Relaxed structures from a DFT study of these cases:
- the reaction Mo(CO)6 → Mo(CO)6* (between the inhibitors) at a full inhibitor layer of (dimethylamino)trimethylsilane (bound by SiMe3(NMe2) → SiC5H14N* + ½ H2; 2.0 per nm²) on bare Mo(110)
- Mo(CO)6 adsorbed on a full inhibitor layer of (dimethylamino)trimethylsilane (bound by SiMe3(NMe2) → SiC5H14N* + ½ H2; 2.0 per nm²), less one molecule per cell, on bare Mo(110)
- the reaction Mo(CO)6 → Mo(CO)5* + CO* at a full inhibitor layer of (dimethylamino)trimethylsilane (bound by SiMe3(NMe2) → SiC5H14N* + ½ H2; 2.0 per nm²), less one molecule per cell, on bare Mo(110)
- Mo(CO)6 adsorbed on a full inhibitor layer of (dimethylamino)trimethylsilane (bound by SiMe3(NMe2) → SiC5H14N* + ½ H2; 2.0 per nm²) on bare Mo(110)
- the reaction Mo(CO)6 → Mo(CO)5* + CO* at a full inhibitor layer of (dimethylamino)trimethylsilane (bound by SiMe3(NMe2) → SiC5H14N* + ½ H2; 2.0 per nm²) on bare Mo(110)

They can include metastable forms and reference structures, such as a clean host or a free molecule. Learned potentials proposed many of the starting structures, and made any amorphous part.

A slab (C21H42Mo89N3O6Si3), relaxed in r2SCAN+rVV10 with the first 44 atoms held:
164
Lattice="12.9631 0 0 -6.1003 11.8623 0 0 0 27.5" pbc="T T F"
Mo 6.482 0 6
Mo 9.15 0.539 6
Mo 11.819 1.078 6
Mo 1.525 1.618 6
Mo 4.194 2.157 6
Mo 6.863 2.696 6
Mo 9.532 3.235 6
Mo -0.762 3.774 6
Mo 1.906 4.314 6
Mo 4.575 4.853 6
Mo 7.244 5.392 6
Mo -3.05 5.931 6
Mo -0.381 6.47 6
Mo 2.288 7.01 6
Mo 4.957 7.549 6
Mo 7.625 8.088 6
Mo -2.669 8.627 6
Mo 0 9.166 6
Mo 2.669 9.706 6
Mo 5.338 10.245 6
Mo -4.957 10.784 6
Mo -2.288 11.323 6
Mo 0 0 8.223
Mo 2.669 0.539 8.223
Mo 5.338 1.078 8.223
Mo 8.007 1.618 8.223
Mo 10.676 2.157 8.223
Mo 0.381 2.696 8.223
Mo 3.05 3.235 8.223
Mo 5.719 3.774 8.223
Mo 8.388 4.314 8.223
Mo -1.906 4.853 8.223
Mo 0.763 5.392 8.223
Mo 3.431 5.931 8.223
Mo 6.1 6.47 8.223
Mo 8.769 7.01 8.223
Mo -1.525 7.549 8.223
Mo 1.144 8.088 8.223
Mo 3.813 8.627 8.223
Mo 6.482 9.166 8.223
Mo -3.813 9.706 8.223
Mo -1.144 10.245 8.223
Mo 1.525 10.784 8.223
Mo 4.194 11.323 8.223
Mo 6.487 0.013 10.445
Mo -0.749 3.775 10.442
Mo 4.957 7.542 10.446
Mo 7.598 8.096 10.441
Mo -0.009 9.172 10.438
Mo 9.154 0.539 10.455
Mo 11.832 1.088 10.461
Mo 1.532 1.631 10.474
Mo 4.186 2.15 10.474
Mo 6.875 2.711 10.472
Mo 9.537 3.237 10.469
Mo 1.905 4.311 10.487
Mo 4.569 4.841 10.465
Mo 7.24 5.393 10.473
Mo 9.887 5.918 10.466
Mo -0.391 6.46 10.466
Mo 2.296 7.023 10.464
Mo -2.686 8.608 10.46
Mo 2.678 9.712 10.455
Mo 5.335 10.224 10.455
Mo -4.947 10.795 10.462
Mo -2.288 11.326 10.451
Mo -1.116 10.207 12.521
Mo 12.959 0.002 12.595
Mo 5.356 1.085 12.603
Mo 8.048 1.599 12.601
Mo 10.737 2.216 12.593
Mo 5.699 3.765 12.581
Mo -1.942 4.849 12.577
Mo 3.449 5.947 12.571
Mo 6.118 6.449 12.591
Mo 8.798 6.948 12.615
Mo -1.531 7.602 12.614
Mo 1.149 8.13 12.558
Mo 6.485 9.147 12.557
Mo -3.83 9.678 12.574
Mo 1.523 10.749 12.611
Mo 4.188 11.386 12.562
Mo 2.704 0.472 12.662
Mo 0.413 2.679 12.659
Mo 3.004 3.266 12.69
Mo 0.751 5.473 12.654
Mo 3.786 8.631 12.733
Mo 8.336 4.215 12.796
C -2.669 6.419 14.334
C 2.593 11.569 14.405
H -2.028 5.478 14.512
H 3.701 11.836 14.517
H 5.211 0.177 14.694
C 1.761 2.825 14.678
H 0.728 3.226 14.829
H -2.016 7.199 14.806
H 8.223 0.598 14.87
N 3.109 0.23 15.016
H 2.394 3.668 15.012
O 0.638 5.762 15.038
H 5.926 8.902 15.04
H -5.913 11.516 15.028
H 4.536 1.799 15.138
N 3.812 8.969 15.121
H -2.279 10.102 15.061
N 8.491 4.271 15.2
H 6.706 6.911 15.244
H 0.579 8.601 15.249
H -4.044 10.261 15.171
C 4.462 0.723 15.323
H 5.25 10.514 15.289
H 9.222 2.297 15.38
H 10.479 3.527 15.413
H 6.396 4.583 15.4
H 4.397 6.962 15.422
H 2.655 7.235 15.458
C -3.092 10.703 15.491
H 6.926 2.908 15.564
Si 9 5.959 15.613
C 5.134 9.466 15.55
Si 2.539 10.164 15.641
C 9.466 3.295 15.748
H 12.381 1.022 15.839
Si 1.881 1.325 15.752
C 7.18 3.943 15.809
C 3.615 7.65 15.756
C 0.286 0.362 15.865
C 7.507 7.012 15.977
H 7.806 8.063 15.977
C 0.923 9.304 16.014
H 0.145 10.07 16.098
C 0.74 5.813 16.191
H 4.75 0.517 16.363
H 5.274 9.341 16.633
H -3.022 10.637 16.587
H 9.438 3.285 16.844
H -5.857 11.631 16.786
H 7.211 4.052 16.903
H 3.666 7.734 16.851
H 7.118 6.764 16.971
H 0.988 8.789 16.978
O 3.986 4.542 17.092
H -2.116 5.403 17.211
H 3.951 11.542 17.197
C 9.887 5.917 17.263
C 3.074 10.896 17.291
C 2.488 1.547 17.523
C 2.93 4.775 17.467
H 3.417 2.11 17.604
H -2.879 6.95 17.565
O -0.768 2.91 17.727
H 2.254 11.515 17.669
C -0.043 3.785 17.867
H 2.664 0.558 17.959
H 9.294 5.459 18.06
H 3.283 10.143 18.053
H 1.747 2.034 18.156
Mo 1.131 5.434 18.201
C 2.116 7.123 18.808
C -0.445 6.399 19.095
O 2.618 8.03 19.295
O -1.214 7.003 19.688
C 1.632 4.607 19.989
O 1.931 4.089 20.965

A slab (C21H42Mo89N3O6Si3), relaxed in r2SCAN+rVV10 with the first 44 atoms held:
164
Lattice="12.9631 0 0 -6.1003 11.8623 0 0 0 27.5" pbc="T T F"
Mo 6.482 0 6
Mo 9.15 0.539 6
Mo 11.819 1.078 6
Mo 1.525 1.618 6
Mo 4.194 2.157 6
Mo 6.863 2.696 6
Mo 9.532 3.235 6
Mo -0.762 3.774 6
Mo 1.906 4.314 6
Mo 4.575 4.853 6
Mo 7.244 5.392 6
Mo -3.05 5.931 6
Mo -0.381 6.47 6
Mo 2.288 7.01 6
Mo 4.957 7.549 6
Mo 7.625 8.088 6
Mo -2.669 8.627 6
Mo 0 9.166 6
Mo 2.669 9.706 6
Mo 5.338 10.245 6
Mo -4.957 10.784 6
Mo -2.288 11.323 6
Mo 0 0 8.223
Mo 2.669 0.539 8.223
Mo 5.338 1.078 8.223
Mo 8.007 1.618 8.223
Mo 10.676 2.157 8.223
Mo 0.381 2.696 8.223
Mo 3.05 3.235 8.223
Mo 5.719 3.774 8.223
Mo 8.388 4.314 8.223
Mo -1.906 4.853 8.223
Mo 0.763 5.392 8.223
Mo 3.431 5.931 8.223
Mo 6.1 6.47 8.223
Mo 8.769 7.01 8.223
Mo -1.525 7.549 8.223
Mo 1.144 8.088 8.223
Mo 3.813 8.627 8.223
Mo 6.482 9.166 8.223
Mo -3.813 9.706 8.223
Mo -1.144 10.245 8.223
Mo 1.525 10.784 8.223
Mo 4.194 11.323 8.223
Mo 11.812 1.07 10.447
Mo -0.748 3.766 10.428
Mo 4.964 7.542 10.446
Mo 7.605 8.1 10.443
Mo -0.007 9.173 10.445
Mo 6.479 0.001 10.451
Mo 9.14 0.533 10.458
Mo 1.541 1.623 10.465
Mo 4.196 2.137 10.455
Mo 6.876 2.715 10.473
Mo 9.526 3.235 10.469
Mo 1.909 4.319 10.465
Mo 4.579 4.847 10.465
Mo 7.249 5.397 10.478
Mo 9.895 5.924 10.47
Mo -0.382 6.474 10.458
Mo 2.298 7.032 10.468
Mo -2.682 8.62 10.47
Mo 2.675 9.708 10.464
Mo 5.33 10.222 10.459
Mo -4.942 10.802 10.47
Mo -2.286 11.318 10.451
Mo 12.945 0.015 12.584
Mo 5.308 1.085 12.563
Mo 8.028 1.61 12.605
Mo 10.698 2.2 12.59
Mo 0.322 2.67 12.569
Mo 3.001 3.278 12.629
Mo 5.705 3.778 12.589
Mo -1.931 4.856 12.558
Mo 0.83 5.409 12.611
Mo 3.483 5.987 12.579
Mo 6.143 6.457 12.597
Mo 8.813 6.962 12.628
Mo -1.497 7.607 12.624
Mo 1.142 8.091 12.593
Mo 6.499 9.151 12.563
Mo -3.807 9.712 12.576
Mo -1.153 10.245 12.584
Mo 1.508 10.748 12.623
Mo 4.175 11.385 12.586
Mo 2.661 0.576 12.745
Mo 3.804 8.623 12.739
Mo 8.349 4.214 12.808
C -2.594 6.426 14.317
C 1.478 3.536 14.375
H -1.904 5.511 14.471
C 2.574 11.484 14.455
H 0.469 3.028 14.567
H 3.682 11.728 14.58
H 1.306 4.562 14.787
H -1.94 7.227 14.76
H 8.211 0.506 14.934
N 2.55 0.814 15.171
N 8.662 4.261 15.234
H 0.642 8.307 15.155
H 5.916 8.813 15.158
N 3.803 8.885 15.151
H 0.447 0.505 15.288
H 9.39 2.279 15.305
H 4.862 2.994 15.335
H 10.654 3.505 15.34
H 5.252 10.442 15.315
H -4.671 10.888 15.304
H 4.656 0.668 15.43
H 6.869 6.814 15.394
H 2.697 7.096 15.435
H 6.584 4.561 15.512
H 4.452 6.911 15.514
H -2.324 11.001 15.535
H 7.121 2.885 15.627
C 5.111 9.402 15.615
Si 2.47 10.027 15.631
C 1.377 0.058 15.663
Si 2.433 2.572 15.661
C 9.653 3.263 15.703
Si 9.188 5.936 15.673
C 3.743 0.199 15.8
C 3.617 7.561 15.791
C 7.38 3.915 15.882
C 0.881 9.075 15.898
H 0.04 9.776 15.892
H 7.977 8.041 15.974
C 4.117 3.241 16.092
H 4.054 4.333 16.139
C 7.704 6.989 16.075
H 5.202 9.318 16.707
H 1.348 0.056 16.76
H 9.668 3.208 16.799
H 3.704 0.29 16.898
H 3.59 7.651 16.887
H 0.921 8.595 16.883
H 7.446 4.002 16.978
H 0.399 2.393 17.135
H 4.451 2.872 17.067
H 7.376 6.803 17.103
H -1.846 5.298 17.155
C 1.452 2.653 17.264
C -2.782 5.849 17.268
H 3.69 11.397 17.349
C 2.867 10.683 17.352
H 1.497 3.683 17.631
H -2.526 6.869 17.569
O -3.366 9.386 17.578
H 1.982 11.205 17.73
O 11.953 0.347 18.093
H 1.868 2.015 18.05
H 9.617 5.398 18.09
H 3.099 9.888 18.068
C -4.148 9.649 18.369
C 6.448 11.448 18.703
O 5.522 7.745 19.064
C 6.235 8.597 19.335
Mo 7.498 10.126 19.873
C -4.206 11.659 20.405
O 2.598 0.651 20.688
C -4.44 8.84 21.106
C 6.251 10.589 21.438
O -3.876 8.122 21.791
O 5.56 10.846 22.309

A slab (C15H42Mo88N3Si3), relaxed in r2SCAN+rVV10 with the first 44 atoms held:
151
Lattice="12.9631 0 0 -6.1003 11.8623 0 0 0 25" pbc="T T F"
Mo 6.482 0 6
Mo 9.15 0.539 6
Mo 11.819 1.078 6
Mo 1.525 1.618 6
Mo 4.194 2.157 6
Mo 6.863 2.696 6
Mo 9.532 3.235 6
Mo -0.762 3.774 6
Mo 1.906 4.314 6
Mo 4.575 4.853 6
Mo 7.244 5.392 6
Mo -3.05 5.931 6
Mo -0.381 6.47 6
Mo 2.288 7.01 6
Mo 4.957 7.549 6
Mo 7.625 8.088 6
Mo -2.669 8.627 6
Mo 0 9.166 6
Mo 2.669 9.706 6
Mo 5.338 10.245 6
Mo -4.957 10.784 6
Mo -2.288 11.323 6
Mo 0 0 8.223
Mo 2.669 0.539 8.223
Mo 5.338 1.078 8.223
Mo 8.007 1.618 8.223
Mo 10.676 2.157 8.223
Mo 0.381 2.696 8.223
Mo 3.05 3.235 8.223
Mo 5.719 3.774 8.223
Mo 8.388 4.314 8.223
Mo -1.906 4.853 8.223
Mo 0.763 5.392 8.223
Mo 3.431 5.931 8.223
Mo 6.1 6.47 8.223
Mo 8.769 7.01 8.223
Mo -1.525 7.549 8.223
Mo 1.144 8.088 8.223
Mo 3.813 8.627 8.223
Mo 6.482 9.166 8.223
Mo -3.813 9.706 8.223
Mo -1.144 10.245 8.223
Mo 1.525 10.784 8.223
Mo 4.194 11.323 8.223
Mo 11.812 1.07 10.447
Mo -0.749 3.766 10.426
Mo 4.963 7.541 10.447
Mo 7.605 8.099 10.444
Mo -0.006 9.174 10.446
Mo 6.479 0 10.452
Mo 9.14 0.533 10.457
Mo 1.543 1.623 10.465
Mo 4.196 2.137 10.456
Mo 6.877 2.714 10.473
Mo 9.527 3.235 10.469
Mo 1.908 4.319 10.465
Mo 4.578 4.844 10.466
Mo 7.249 5.396 10.48
Mo 9.896 5.925 10.471
Mo -0.382 6.474 10.461
Mo 2.298 7.032 10.464
Mo -2.683 8.62 10.472
Mo 2.676 9.708 10.465
Mo 5.331 10.222 10.456
Mo -4.942 10.801 10.469
Mo -2.285 11.319 10.452
Mo 12.944 0.014 12.583
Mo 5.305 1.084 12.568
Mo 8.026 1.613 12.605
Mo 10.698 2.206 12.59
Mo 0.321 2.676 12.561
Mo 3.001 3.27 12.639
Mo 5.704 3.774 12.59
Mo -1.933 4.857 12.559
Mo 0.83 5.414 12.609
Mo 3.482 5.985 12.578
Mo 6.14 6.454 12.595
Mo 8.814 6.963 12.63
Mo -1.492 7.609 12.628
Mo 1.144 8.092 12.591
Mo 6.496 9.146 12.563
Mo -3.806 9.709 12.573
Mo -1.151 10.248 12.588
Mo 1.511 10.75 12.629
Mo 4.175 11.388 12.578
Mo 2.658 0.577 12.746
Mo 3.796 8.621 12.736
Mo 8.346 4.217 12.81
C -2.592 6.424 14.313
C 1.477 3.517 14.383
C 2.6 11.509 14.446
H -1.905 5.503 14.465
H 0.449 3.041 14.554
H 3.706 11.785 14.55
H -1.926 7.221 14.75
H 1.327 4.544 14.798
H 8.225 0.531 14.916
H 5.94 8.781 15.078
N 3.829 8.901 15.149
H 0.318 0.543 15.175
N 2.435 0.755 15.176
N 8.641 4.282 15.245
H -4.869 10.882 15.231
H 9.322 2.286 15.333
H 0.646 8.451 15.265
H 5.315 10.421 15.282
H 4.825 2.853 15.374
H 10.614 3.483 15.356
H 6.928 6.921 15.42
H 4.516 0.503 15.514
H 6.564 4.62 15.505
H 4.42 6.905 15.492
H 2.672 7.152 15.476
C 1.203 0.05 15.6
H 7.072 2.936 15.627
C 5.164 9.381 15.573
H -2.533 10.88 15.55
Si 2.379 2.512 15.674
C 9.609 3.266 15.722
Si 9.205 5.945 15.683
Si 2.547 10.088 15.66
C 3.569 0.072 15.841
C 3.619 7.585 15.798
C 7.346 3.962 15.884
C 0.939 9.201 16.006
H 0.133 9.941 16.028
C 4.083 3.114 16.129
C 7.756 7.029 16.121
H 8.069 8.076 16.084
H 4.056 4.207 16.19
H 1.101 0.036 16.694
H 5.298 9.276 16.659
H 9.622 3.22 16.819
H 3.49 0.142 16.937
H 3.635 7.68 16.895
H 7.406 4.047 16.98
H 0.99 8.72 16.989
H 0.317 2.365 17.109
H 4.397 2.721 17.1
H -1.799 5.296 17.125
H 7.405 6.805 17.134
C 1.368 2.619 17.259
C -2.736 5.841 17.261
C 3.059 10.78 17.339
H 3.947 11.413 17.282
H 1.405 3.655 17.612
H -2.481 6.86 17.57
H 2.239 11.399 17.716
H 1.76 1.989 18.063
H 9.68 5.38 18.087
H 3.241 10 18.084

A slab (C21H42Mo89N3O6Si3), relaxed in r2SCAN+rVV10 with the first 44 atoms held:
164
Lattice="12.9631 0 0 -6.1003 11.8623 0 0 0 27.5" pbc="T T F"
Mo 6.482 0 6
Mo 9.15 0.539 6
Mo 11.819 1.078 6
Mo 1.525 1.618 6
Mo 4.194 2.157 6
Mo 6.863 2.696 6
Mo 9.532 3.235 6
Mo -0.762 3.774 6
Mo 1.906 4.314 6
Mo 4.575 4.853 6
Mo 7.244 5.392 6
Mo -3.05 5.931 6
Mo -0.381 6.47 6
Mo 2.288 7.01 6
Mo 4.957 7.549 6
Mo 7.625 8.088 6
Mo -2.669 8.627 6
Mo 0 9.166 6
Mo 2.669 9.706 6
Mo 5.338 10.245 6
Mo -4.957 10.784 6
Mo -2.288 11.323 6
Mo 0 0 8.223
Mo 2.669 0.539 8.223
Mo 5.338 1.078 8.223
Mo 8.007 1.618 8.223
Mo 10.676 2.157 8.223
Mo 0.381 2.696 8.223
Mo 3.05 3.235 8.223
Mo 5.719 3.774 8.223
Mo 8.388 4.314 8.223
Mo -1.906 4.853 8.223
Mo 0.763 5.392 8.223
Mo 3.431 5.931 8.223
Mo 6.1 6.47 8.223
Mo 8.769 7.01 8.223
Mo -1.525 7.549 8.223
Mo 1.144 8.088 8.223
Mo 3.813 8.627 8.223
Mo 6.482 9.166 8.223
Mo -3.813 9.706 8.223
Mo -1.144 10.245 8.223
Mo 1.525 10.784 8.223
Mo 4.194 11.323 8.223
Mo 4.191 2.16 10.4
Mo 4.573 4.849 10.444
Mo 7.251 5.383 10.445
Mo 4.992 7.537 10.427
Mo 7.617 8.102 10.421
Mo -2.672 8.64 10.45
Mo 2.706 9.678 10.4
Mo -2.314 11.327 10.446
Mo 6.462 0.004 10.451
Mo 9.134 0.529 10.475
Mo 11.82 1.098 10.456
Mo 1.525 1.625 10.465
Mo 6.875 2.707 10.488
Mo 9.537 3.228 10.48
Mo -0.732 3.779 10.497
Mo 1.888 4.299 10.456
Mo -3.043 5.924 10.473
Mo -0.392 6.465 10.524
Mo 2.286 6.967 10.464
Mo 0.012 9.168 10.462
Mo 5.331 10.245 10.451
Mo -4.988 10.779 10.461
Mo 3.052 3.265 12.549
Mo 8.73 6.908 12.532
Mo 0.014 0.018 12.567
Mo 2.667 0.56 12.562
Mo 5.302 1.107 12.613
Mo 7.982 1.63 12.649
Mo 10.679 2.169 12.606
Mo 5.687 3.829 12.556
Mo 3.448 6.009 12.554
Mo 6.116 6.464 12.561
Mo 1.202 8.135 12.593
Mo 3.816 8.673 12.59
Mo -3.859 9.638 12.614
Mo -1.157 10.331 12.649
Mo 4.239 11.367 12.566
Mo 0.386 2.695 12.71
Mo -2.034 4.826 12.659
Mo 6.457 9.137 12.713
Mo 1.633 10.687 12.693
Mo 8.347 4.181 12.824
Mo -1.512 7.558 12.815
Mo 0.676 5.375 12.871
C 0.279 11.442 13.98
C 0.099 7.216 14.114
C -2.296 9.652 14.22
O 6.458 0.887 14.367
C 1.65 3.547 14.443
C -2.913 6.328 14.376
C 3.527 10.12 14.378
H 2.8 3.435 14.487
H 9.118 6.986 14.48
H 3.404 0.821 14.649
H 4.09 11.074 14.623
H 1.593 4.612 14.74
O 0.381 6.16 14.817
H -2.135 6.998 14.827
O -3.439 9.613 14.754
H 2.534 10.279 14.844
H 4.76 6.553 15.098
N 6.212 9.196 15.098
H 8.421 1.736 15.243
H 10.083 2.388 15.201
N 8.54 3.859 15.183
Mo -0.236 9.472 15.15
H -5.255 10.668 15.211
H 6.054 11.314 15.205
H 6.577 3.137 15.317
H 3.067 6.949 15.38
H 6.805 7.186 15.401
H 6.71 4.891 15.521
C 9.075 2.538 15.598
H 4.595 2.898 15.625
Si 4.468 9.004 15.568
C 6.696 10.511 15.574
H 2.085 0.124 15.672
C 3.04 0.637 15.719
H -1.085 3.982 15.7
C 4.087 7.169 15.704
H 8.06 8.39 15.735
H -0.635 1.622 15.829
C 7.175 3.936 15.759
Si 9.683 5.155 15.777
C 6.998 8.171 15.823
H -2.308 11.816 16.124
Si 1.526 2.833 16.229
C 1.02 8.463 16.306
C -1.697 4.482 16.449
C 0.149 10.901 16.433
N 2.951 1.852 16.46
C -1.504 8.909 16.529
C 4.242 2.505 16.593
C 0.07 1.742 16.654
H 9.114 2.461 16.694
H 6.706 10.548 16.669
H 7.187 3.792 16.846
H -1.142 5.36 16.79
H 4.172 6.856 16.751
H 0.439 0.76 16.949
H 4.989 1.79 16.943
H 6.74 8.167 16.892
H 2.538 4.915 17.13
H 7.808 6.214 17.123
O 1.572 7.848 17.114
O 0.424 11.706 17.219
H 4.186 3.33 17.303
H -1.855 3.826 17.305
C 8.846 5.926 17.262
C 4.26 9.751 17.276
H 4.424 10.831 17.274
C 1.696 4.274 17.399
H 0.809 4.905 17.381
O -2.268 8.689 17.367
H -0.464 2.156 17.51
H 9.404 6.802 17.592
H 3.242 9.572 17.622
H 4.933 9.304 18.013
H 8.873 5.195 18.077
H 1.847 3.919 18.423

A slab (C15H42Mo88N3Si3), relaxed in r2SCAN+rVV10 with the first 44 atoms held:
151
Lattice="12.9631 0 0 -6.1003 11.8623 0 0 0 25" pbc="T T F"
Mo 6.482 0 6
Mo 9.15 0.539 6
Mo 11.819 1.078 6
Mo 1.525 1.618 6
Mo 4.194 2.157 6
Mo 6.863 2.696 6
Mo 9.532 3.235 6
Mo -0.762 3.774 6
Mo 1.906 4.314 6
Mo 4.575 4.853 6
Mo 7.244 5.392 6
Mo -3.05 5.931 6
Mo -0.381 6.47 6
Mo 2.288 7.01 6
Mo 4.957 7.549 6
Mo 7.625 8.088 6
Mo -2.669 8.627 6
Mo 0 9.166 6
Mo 2.669 9.706 6
Mo 5.338 10.245 6
Mo -4.957 10.784 6
Mo -2.288 11.323 6
Mo 0 0 8.223
Mo 2.669 0.539 8.223
Mo 5.338 1.078 8.223
Mo 8.007 1.618 8.223
Mo 10.676 2.157 8.223
Mo 0.381 2.696 8.223
Mo 3.05 3.235 8.223
Mo 5.719 3.774 8.223
Mo 8.388 4.314 8.223
Mo -1.906 4.853 8.223
Mo 0.763 5.392 8.223
Mo 3.431 5.931 8.223
Mo 6.1 6.47 8.223
Mo 8.769 7.01 8.223
Mo -1.525 7.549 8.223
Mo 1.144 8.088 8.223
Mo 3.813 8.627 8.223
Mo 6.482 9.166 8.223
Mo -3.813 9.706 8.223
Mo -1.144 10.245 8.223
Mo 1.525 10.784 8.223
Mo 4.194 11.323 8.223
Mo -0.761 3.77 10.417
Mo 7.609 8.093 10.438
Mo -2.275 11.306 10.436
Mo 6.47 0.001 10.46
Mo 9.144 0.537 10.452
Mo 11.82 1.089 10.453
Mo 1.54 1.621 10.454
Mo 4.193 2.149 10.471
Mo 6.876 2.707 10.471
Mo 9.546 3.24 10.464
Mo 1.906 4.308 10.47
Mo 4.566 4.841 10.457
Mo 7.245 5.391 10.464
Mo 9.902 5.916 10.467
Mo -0.384 6.465 10.471
Mo 2.297 7.007 10.458
Mo 4.977 7.545 10.453
Mo -2.682 8.62 10.468
Mo -0.006 9.167 10.46
Mo 2.665 9.7 10.465
Mo 5.33 10.231 10.463
Mo -4.965 10.77 10.472
Mo 2.643 0.572 12.594
Mo 5.358 1.069 12.628
Mo 8.024 1.619 12.556
Mo 10.706 2.172 12.581
Mo 0.395 2.696 12.599
Mo 5.702 3.771 12.57
Mo -1.952 4.894 12.615
Mo 0.778 5.407 12.597
Mo 3.419 5.936 12.586
Mo 6.092 6.468 12.574
Mo 8.749 6.973 12.578
Mo 1.1 8.046 12.598
Mo 3.778 8.666 12.64
Mo -3.802 9.724 12.574
Mo -1.152 10.221 12.591
Mo 1.52 10.721 12.622
Mo 4.193 11.373 12.567
Mo 6.817 11.822 12.577
Mo 3.053 3.218 12.702
Mo -1.498 7.557 12.652
Mo 6.449 9.171 12.729
Mo 8.371 4.239 12.764
C -2.63 6.378 14.341
C 2.004 2.107 14.39
C 3.437 10.148 14.397
H 2.024 0.96 14.491
H 9.335 6.94 14.504
H 0.897 2.322 14.585
H 3.817 11.211 14.572
H -1.914 7.098 14.821
H 2.405 10.205 14.82
H 5.304 0.623 14.92
H 6.099 11.677 14.972
H -5.195 11.039 15.134
H 7.827 2.146 15.236
N 8.551 4.132 15.172
N 6.271 9.558 15.162
H 9.59 2.276 15.275
H 6.453 4.106 15.342
H -1.275 3.221 15.419
H 4.622 6.837 15.359
H 7.166 5.704 15.48
C 6.733 10.925 15.474
H 5.523 2.256 15.628
C 8.667 2.731 15.634
H 4.23 4.327 15.564
H 8.189 8.816 15.618
Si 10.018 5.096 15.661
H 6.898 7.615 15.687
Si 4.536 9.327 15.671
C 7.299 4.66 15.758
H -2.601 11.052 15.825
C 5.241 1.232 15.864
C 7.151 8.646 15.919
Si 2.747 2.396 16.117
C -1.512 4.006 16.138
H 3.132 7.378 16.103
C 4.214 7.54 16.088
H -0.628 4.651 16.196
H 2.696 4.835 16.225
C 3.489 4.089 16.33
H 6.003 0.796 16.527
N 3.936 1.174 16.453
H 6.699 11.129 16.553
H 8.633 2.673 16.733
C -2.562 11.669 16.739
H 7.288 4.557 16.851
H 7.066 8.812 17.004
H -1.678 3.565 17.126
H 8.79 6.754 17.114
H 4.606 7.299 17.082
H 0.735 1.327 17.182
C 9.581 6.013 17.244
H 4.344 11.35 17.159
H -3.542 11.642 17.218
H 3.94 4.202 17.32
C 4.301 10.266 17.287
C 1.386 2.179 17.388
H 0.754 3.068 17.402
H -1.84 11.204 17.421
H -2.489 6.542 17.587
H 3.308 10.022 17.676
H 9.279 5.333 18.045
H 5.025 9.983 18.056
H 1.81 2.053 18.387
